Relaxed structures: P-3m1 MgI2(0001) on P4/n SrBr2(110)

8 cells of MgI2(0001) on 1 of SrBr2(110), with [1-100] along [001]; the film is strained by −1.3% and −1.6% in the plane and +1.0% along its normal. The learned potential PET-MAD placed the film on the substrate, for up to three pairs of terminations. DFT then relaxed up to 6 Å on each side of the interface, with the rest of the substrate held and the rest of the film rigid, and the same atoms of each slab alone.

The interface (60 Br, 48 I, 24 Mg and 30 Sr atoms), relaxed in r2SCAN+rVV10:
162
Lattice="7.0854 0 0 0 16.4021 0 0 0 57.6" pbc="T T F"
Br 3.154 4.372 6.789
Br 3.931 12.566 6.788
Br 3.775 0.005 8.196
Br 0.17 0.08 8.161
Br 3.306 8.204 8.19
Br 6.922 8.28 8.161
Sr 5.077 5.852 8.545
Sr 2.008 14.05 8.543
Sr 2.001 2.419 8.711
Sr 5.083 10.617 8.713
Br 4.715 3.023 9.986
Br 0.735 5.105 9.953
Br 2.372 11.22 9.987
Br 6.354 13.305 9.952
Sr 5.453 16.3 10.75
Sr 1.636 8.101 10.752
Br 0.825 1.667 11.541
Br 4.343 6.58 11.523
Br 6.263 9.871 11.543
Br 2.745 14.78 11.523
Sr 6.082 4.101 12.481
Sr 1.004 12.302 12.481
Br 4.446 1.6 13.442
Br 2.64 9.801 13.442
Br 0.756 6.53 13.465
Br 6.33 14.731 13.465
Sr 1.761 0.114 14.037
Sr 5.324 8.315 14.037
Br 0.756 3.117 14.911
Br 6.33 11.318 14.911
Br 4.446 5.061 14.982
Br 2.64 13.262 14.982
Sr 1.761 5.656 16.468
Sr 5.324 13.857 16.468
Br 0 0 16.582
Br 3.543 0 16.582
Br 0 8.201 16.582
Br 3.543 8.201 16.582
Sr 5.324 2.545 16.696
Sr 1.761 10.746 16.696
Br 2.64 3.14 18.182
Br 4.446 11.341 18.182
Br 6.33 5.084 18.253
Br 0.756 13.285 18.253
Sr 5.324 8.087 19.127
Sr 1.761 16.288 19.127
Br 6.33 1.671 19.699
Br 2.64 6.601 19.722
Br 0.756 9.872 19.699
Br 4.446 14.802 19.722
Sr 1.004 4.101 20.682
Sr 6.082 12.302 20.682
Br 2.64 1.6 21.643
Br 4.446 9.801 21.643
Br 6.33 6.53 21.666
Br 0.756 14.731 21.666
Sr 5.324 0.114 22.238
Sr 1.761 8.315 22.238
Br 6.33 3.117 23.112
Br 0.756 11.318 23.112
Br 2.64 5.061 23.183
Br 4.446 13.262 23.183
Sr 5.324 5.656 24.669
Sr 1.761 13.857 24.669
Br 0 0 24.783
Br 3.543 0 24.783
Br 0 8.201 24.783
Br 3.543 8.201 24.783
Sr 1.761 2.545 24.897
Sr 5.324 10.746 24.897
Br 4.44 3.223 26.411
Br 2.648 11.424 26.414
Br 0.752 5.155 26.475
Br 6.342 13.354 26.483
Sr 1.691 8.111 27.401
Sr 5.4 16.306 27.402
Br 0.815 1.705 27.714
Br 6.276 9.911 27.719
Br 4.163 6.548 28.325
Br 2.93 14.745 28.332
Sr 6.213 4.182 28.882
Sr 0.883 12.381 28.898
Br 4.663 1.697 29.89
Br 2.433 9.897 29.894
Br 0.374 6.829 30
Br 6.721 15.03 30.006
Sr 1.9 0.575 30.28
Sr 5.195 8.773 30.283
Br 1.182 3.366 30.891
Br 5.914 11.561 30.907
I 3.542 7.36 33.624
I 3.517 15.576 33.629
I 7.07 1.179 33.706
I 3.575 3.262 33.731
I 7.069 5.322 33.739
I 7.079 9.371 33.703
I 3.487 11.466 33.714
I 7.082 13.534 33.749
Mg 4.708 1.223 35.397
Mg 1.181 3.262 35.36
Mg 4.744 5.301 35.407
Mg 1.134 7.348 35.395
Mg 4.702 9.412 35.369
Mg 1.166 11.481 35.397
Mg 4.712 13.486 35.375
Mg 1.153 15.552 35.408
I 2.346 1.205 37.068
I 5.923 3.245 37.095
I 2.364 5.323 37.061
I 5.863 7.373 37.095
I 2.341 9.394 37.057
I 5.889 11.446 37.076
I 2.366 13.523 37.09
I 5.854 15.558 37.074
I 7.067 1.205 40.638
I 3.525 3.255 40.638
I 7.067 5.306 40.638
I 3.525 7.356 40.638
I 7.067 9.406 40.638
I 3.525 11.457 40.638
I 7.067 13.507 40.638
I 3.525 15.557 40.638
Mg 4.706 1.206 42.323
Mg 1.163 3.257 42.323
Mg 4.706 5.307 42.323
Mg 1.163 7.357 42.323
Mg 4.706 9.407 42.323
Mg 1.163 11.458 42.323
Mg 4.706 13.508 42.323
Mg 1.163 15.558 42.323
I 2.344 1.205 44.008
I 5.886 3.256 44.008
I 2.344 5.306 44.008
I 5.886 7.356 44.008
I 2.344 9.406 44.008
I 5.886 11.457 44.008
I 2.344 13.507 44.008
I 5.886 15.557 44.008
I 7.062 1.2 47.533
I 3.52 3.25 47.533
I 7.062 5.3 47.533
I 3.52 7.351 47.533
I 7.062 9.401 47.533
I 3.52 11.451 47.533
I 7.062 13.501 47.533
I 3.52 15.552 47.533
Mg 4.7 1.2 49.211
Mg 1.157 3.25 49.211
Mg 4.7 5.3 49.211
Mg 1.157 7.35 49.211
Mg 4.7 9.401 49.211
Mg 1.157 11.451 49.211
Mg 4.7 13.501 49.211
Mg 1.157 15.552 49.211
I 2.339 1.199 50.885
I 5.882 3.25 50.885
I 2.339 5.3 50.885
I 5.882 7.35 50.885
I 2.339 9.4 50.885
I 5.882 11.451 50.885
I 2.339 13.501 50.885
I 5.882 15.551 50.885

The strained slab of P-3m1 MgI2(0001) alone (48 I and 24 Mg atoms), relaxed in r2SCAN+rVV10:
72
Lattice="7.0854 0 0 0 16.4021 0 0 0 30.24" pbc="T T F"
I 7.072 1.203 6.555
I 3.53 3.253 6.555
I 7.072 5.303 6.555
I 3.53 7.354 6.555
I 7.072 9.404 6.555
I 3.53 11.454 6.555
I 7.072 13.505 6.555
I 3.53 15.555 6.555
Mg 4.711 1.204 8.233
Mg 1.168 3.254 8.233
Mg 4.711 5.305 8.233
Mg 1.168 7.355 8.233
Mg 4.711 9.405 8.233
Mg 1.168 11.455 8.233
Mg 4.711 13.506 8.233
Mg 1.168 15.556 8.233
I 2.349 1.203 9.913
I 5.891 3.253 9.913
I 2.349 5.303 9.913
I 5.891 7.354 9.913
I 2.349 9.404 9.913
I 5.891 11.454 9.913
I 2.349 13.504 9.913
I 5.891 15.555 9.913
I 7.071 1.204 13.437
I 3.529 3.255 13.437
I 7.071 5.305 13.437
I 3.529 7.355 13.437
I 7.071 9.405 13.437
I 3.529 11.456 13.437
I 7.071 13.506 13.437
I 3.529 15.556 13.437
Mg 4.71 1.206 15.123
Mg 1.167 3.256 15.123
Mg 4.71 5.306 15.123
Mg 1.167 7.356 15.123
Mg 4.71 9.407 15.123
Mg 1.167 11.457 15.123
Mg 4.71 13.507 15.123
Mg 1.167 15.557 15.123
I 2.348 1.204 16.808
I 5.89 3.255 16.808
I 2.348 5.305 16.808
I 5.89 7.355 16.808
I 2.348 9.406 16.808
I 5.89 11.456 16.808
I 2.348 13.506 16.808
I 5.89 15.556 16.808
I 7.066 1.199 20.332
I 3.523 3.249 20.332
I 7.066 5.3 20.332
I 3.523 7.35 20.332
I 7.066 9.4 20.332
I 3.523 11.45 20.332
I 7.066 13.501 20.332
I 3.523 15.551 20.332
Mg 4.704 1.199 22.01
Mg 1.161 3.249 22.01
Mg 4.704 5.3 22.01
Mg 1.161 7.35 22.01
Mg 4.704 9.4 22.01
Mg 1.161 11.45 22.01
Mg 4.704 13.501 22.01
Mg 1.161 15.551 22.01
I 2.343 1.199 23.685
I 5.886 3.249 23.685
I 2.343 5.299 23.685
I 5.886 7.349 23.685
I 2.343 9.4 23.685
I 5.886 11.45 23.685
I 2.343 13.5 23.685
I 5.886 15.551 23.685

The interface (60 Br, 48 I, 24 Mg and 30 Sr atoms), relaxed in r2SCAN+rVV10:
162
Lattice="7.0854 0 0 0 16.4021 0 0 0 60.48" pbc="T T F"
Br 3.431 16.291 7.839
Br 6.983 0.196 7.855
Sr 5.315 14.078 8.531
Sr 5.122 2.418 8.717
Br 4.745 11.197 9.449
Br 2.319 2.959 9.531
Br 6.142 5.213 9.551
Br 0.879 13.428 9.691
Sr 1.716 16.332 10.454
Sr 5.294 8.123 10.744
Br 0.72 9.729 11.19
Br 6.325 1.673 11.305
Br 2.72 6.646 11.26
Br 4.358 14.753 11.288
Sr 1.029 4.196 12.076
Sr 6.213 12.217 12.109
Br 2.662 1.631 13.057
Br 4.407 9.87 13.141
Br 0.734 14.758 13.118
Br 6.331 6.516 13.158
Sr 5.324 0.114 13.729
Sr 1.761 8.315 13.729
Br 6.33 3.117 14.603
Br 0.756 11.318 14.603
Br 2.64 5.061 14.674
Br 4.446 13.262 14.674
Sr 5.324 5.656 16.16
Sr 1.761 13.857 16.16
Br 0 0 16.274
Br 3.543 0 16.274
Br 0 8.201 16.274
Br 3.543 8.201 16.274
Sr 1.761 2.545 16.388
Sr 5.324 10.746 16.388
Br 4.446 3.14 17.874
Br 0.756 5.084 17.945
Br 2.64 11.341 17.874
Br 6.33 13.285 17.945
Sr 1.761 8.087 18.819
Sr 5.324 16.288 18.819
Br 0.756 1.671 19.391
Br 4.446 6.601 19.414
Br 6.33 9.872 19.391
Br 2.64 14.802 19.414
Sr 6.082 4.101 20.375
Sr 1.004 12.302 20.375
Br 4.446 1.6 21.335
Br 2.64 9.801 21.335
Br 0.756 6.53 21.358
Br 6.33 14.731 21.358
Sr 1.761 0.114 21.93
Sr 5.324 8.315 21.93
Br 0.756 3.117 22.804
Br 6.33 11.318 22.804
Br 4.446 5.061 22.875
Br 2.64 13.262 22.875
Sr 1.761 5.656 24.361
Sr 5.324 13.857 24.361
Br 0 0 24.475
Br 3.543 0 24.475
Br 0 8.201 24.475
Br 3.543 8.201 24.475
Sr 5.324 2.545 24.589
Sr 1.761 10.746 24.589
Br 2.64 3.14 26.075
Br 6.33 5.084 26.147
Br 4.446 11.341 26.075
Br 0.756 13.285 26.147
Sr 1.805 16.375 26.937
Sr 5.321 8.102 27.029
Br 6.355 1.679 27.598
Br 2.669 6.548 27.611
Br 0.757 9.896 27.603
Br 4.429 14.787 27.673
Sr 0.861 4.219 28.645
Sr 6.068 12.226 28.652
Br 2.697 1.719 29.448
Br 0.81 14.736 29.361
Br 4.37 9.781 29.509
Br 6.359 6.695 29.583
Sr 1.794 8.299 30.008
Sr 5.406 0.108 30.152
Br 6.207 3.035 31.064
Br 4.843 13.428 31.237
Br 2.365 5.303 31.327
Br 0.948 11.124 31.285
Sr 1.998 13.932 31.951
Sr 1.776 2.421 32.236
Br 3.672 0.148 32.68
Br 0.128 16.216 32.663
I 1.784 4.718 35.449
I 5.331 6.802 35.377
I 1.799 8.896 35.352
I 5.341 10.98 35.402
I 1.792 13.062 35.484
I 5.313 2.684 35.552
I 5.313 15.05 35.662
I 1.774 0.722 35.762
Mg 6.508 8.885 37.023
Mg 6.489 4.776 37.134
Mg 2.983 6.862 37.053
Mg 2.996 10.911 37.078
Mg 6.47 12.989 37.212
Mg 6.481 0.693 37.348
Mg 2.978 2.758 37.322
Mg 3.006 15.047 37.347
I 0.618 6.862 38.749
I 4.165 8.879 38.77
I 0.623 10.905 38.77
I 4.143 4.863 38.859
I 4.122 12.906 38.913
I 4.156 0.711 39.046
I 0.577 2.816 38.964
I 0.612 14.989 38.975
I 1.788 0.694 42.463
I 5.331 2.744 42.463
I 1.788 4.794 42.463
I 5.331 6.845 42.463
I 1.788 8.895 42.463
I 5.331 10.945 42.463
I 1.788 12.995 42.463
I 5.331 15.046 42.463
Mg 6.512 0.695 44.148
Mg 2.97 2.745 44.148
Mg 6.512 4.795 44.148
Mg 2.97 6.846 44.148
Mg 6.512 8.896 44.148
Mg 2.97 10.946 44.148
Mg 6.512 12.997 44.148
Mg 2.97 15.047 44.148
I 4.15 0.694 45.833
I 0.608 2.744 45.833
I 4.15 4.794 45.833
I 0.608 6.845 45.833
I 4.15 8.895 45.833
I 0.608 10.945 45.833
I 4.15 12.995 45.833
I 0.608 15.046 45.833
I 1.783 0.688 49.358
I 5.326 2.739 49.358
I 1.783 4.789 49.358
I 5.326 6.839 49.358
I 1.783 8.889 49.358
I 5.326 10.94 49.358
I 1.783 12.99 49.358
I 5.326 15.04 49.358
Mg 6.506 0.688 51.036
Mg 2.964 2.739 51.036
Mg 6.506 4.789 51.036
Mg 2.964 6.839 51.036
Mg 6.506 8.889 51.036
Mg 2.964 10.94 51.036
Mg 6.506 12.99 51.036
Mg 2.964 15.04 51.036
I 4.146 0.688 52.71
I 0.603 2.738 52.71
I 4.146 4.788 52.71
I 0.603 6.839 52.71
I 4.146 8.889 52.71
I 0.603 10.939 52.71
I 4.146 12.99 52.71
I 0.603 15.04 52.71

The interface (60 Br, 48 I, 24 Mg and 30 Sr atoms), relaxed in r2SCAN+rVV10:
162
Lattice="7.0854 0 0 0 16.4021 0 0 0 57.6" pbc="T T F"
Br 0.69 5.198 6.529
Br 6.393 13.397 6.525
Sr 1.747 7.68 7.67
Sr 5.343 15.881 7.667
Br 0.479 1.487 7.894
Br 6.609 9.684 7.894
Br 4.461 6.562 8.13
Br 2.632 14.756 8.136
Sr 6.197 4.093 8.903
Sr 0.884 12.293 8.903
Br 4.286 1.664 9.675
Br 2.802 9.873 9.676
Br 0.732 6.465 10.161
Br 6.349 14.667 10.16
Sr 1.738 0.16 10.522
Sr 5.344 8.362 10.522
Br 0.729 3.078 11.394
Br 6.357 11.279 11.397
Br 4.429 4.973 11.498
Br 2.656 13.178 11.499
Sr 1.761 5.656 13
Sr 5.324 13.857 13
Br 0 0 13.115
Br 3.543 0 13.115
Br 0 8.201 13.115
Br 3.543 8.201 13.115
Sr 5.324 2.545 13.229
Sr 1.761 10.746 13.229
Br 2.64 3.14 14.714
Br 4.446 11.341 14.714
Br 6.33 5.084 14.786
Br 0.756 13.285 14.786
Sr 5.324 8.087 15.66
Sr 1.761 16.288 15.66
Br 6.33 1.671 16.231
Br 0.756 9.872 16.231
Br 2.64 6.601 16.255
Br 4.446 14.802 16.255
Sr 1.004 4.101 17.215
Sr 6.082 12.302 17.215
Br 2.64 1.6 18.175
Br 6.33 6.53 18.199
Br 4.446 9.801 18.175
Br 0.756 14.731 18.199
Sr 5.324 0.114 18.771
Sr 1.761 8.315 18.771
Br 6.33 3.117 19.644
Br 0.756 11.318 19.644
Br 2.64 5.061 19.716
Br 4.446 13.262 19.716
Sr 5.324 5.656 21.201
Sr 1.761 13.857 21.201
Br 0 0 21.316
Br 3.543 0 21.316
Br 0 8.201 21.316
Br 3.543 8.201 21.316
Sr 1.761 2.545 21.43
Sr 5.324 10.746 21.43
Br 4.446 3.14 22.916
Br 2.64 11.341 22.916
Br 0.756 5.084 22.987
Br 6.33 13.285 22.987
Sr 1.761 8.087 23.861
Sr 5.324 16.288 23.861
Br 0.756 1.671 24.432
Br 6.33 9.872 24.432
Br 4.446 6.601 24.456
Br 2.64 14.802 24.456
Sr 6.082 4.101 25.416
Sr 1.004 12.302 25.416
Br 0.822 6.542 26.35
Br 4.35 1.62 26.383
Br 2.732 9.824 26.386
Br 6.262 14.745 26.351
Sr 1.651 0.083 27.161
Sr 5.427 8.286 27.159
Br 0.761 3.078 27.938
Br 4.742 5.183 27.9
Br 6.328 11.282 27.919
Br 2.333 13.386 27.916
Sr 2.005 5.786 29.146
Sr 5.075 13.987 29.146
Sr 5.164 2.301 29.337
Sr 1.912 10.506 29.341
Br 3.734 8.195 29.73
Br 3.336 16.4 29.732
Br 0.112 8.06 29.757
Br 6.957 16.26 29.766
Br 3.94 11.95 30.938
Br 3.229 3.817 30.967
I 4.792 1.728 33.935
I 1.259 7.86 33.92
I 4.807 9.886 33.945
I 1.246 11.967 33.891
I 4.815 14.063 33.929
I 1.258 16.091 33.898
I 1.192 3.781 34.008
I 4.785 5.831 33.965
Mg 2.416 1.715 35.627
Mg 5.968 7.868 35.641
Mg 2.443 9.913 35.608
Mg 5.976 11.966 35.592
Mg 2.432 14.046 35.584
Mg 5.987 16.086 35.618
Mg 5.951 3.785 35.672
Mg 2.426 5.832 35.653
I 0.06 1.709 37.331
I 3.597 3.763 37.331
I 0.062 5.842 37.347
I 3.602 7.881 37.333
I 0.081 9.933 37.297
I 3.612 11.988 37.27
I 0.081 14.016 37.282
I 3.607 16.076 37.3
I 4.787 1.722 40.875
I 1.244 3.773 40.875
I 4.787 5.823 40.875
I 1.244 7.873 40.875
I 4.787 9.924 40.875
I 1.244 11.974 40.875
I 4.787 14.024 40.875
I 1.244 16.074 40.875
Mg 2.426 1.724 42.56
Mg 5.968 3.774 42.56
Mg 2.426 5.824 42.56
Mg 5.968 7.875 42.56
Mg 2.426 9.925 42.56
Mg 5.968 11.975 42.56
Mg 2.426 14.025 42.56
Mg 5.968 16.076 42.56
I 0.064 1.723 44.246
I 3.606 3.773 44.246
I 0.064 5.823 44.246
I 3.606 7.873 44.246
I 0.064 9.924 44.246
I 3.606 11.974 44.246
I 0.064 14.024 44.246
I 3.606 16.075 44.246
I 4.782 1.717 47.77
I 1.239 3.767 47.77
I 4.782 5.818 47.77
I 1.239 7.868 47.77
I 4.782 9.918 47.77
I 1.239 11.969 47.77
I 4.782 14.019 47.77
I 1.239 16.069 47.77
Mg 2.42 1.717 49.448
Mg 5.962 3.767 49.448
Mg 2.42 5.817 49.448
Mg 5.962 7.868 49.448
Mg 2.42 9.918 49.448
Mg 5.962 11.968 49.448
Mg 2.42 14.019 49.448
Mg 5.962 16.069 49.448
I 0.059 1.717 51.123
I 3.602 3.767 51.123
I 0.059 5.817 51.123
I 3.602 7.868 51.123
I 0.059 9.918 51.123
I 3.602 11.968 51.123
I 0.059 14.018 51.123
I 3.602 16.069 51.123
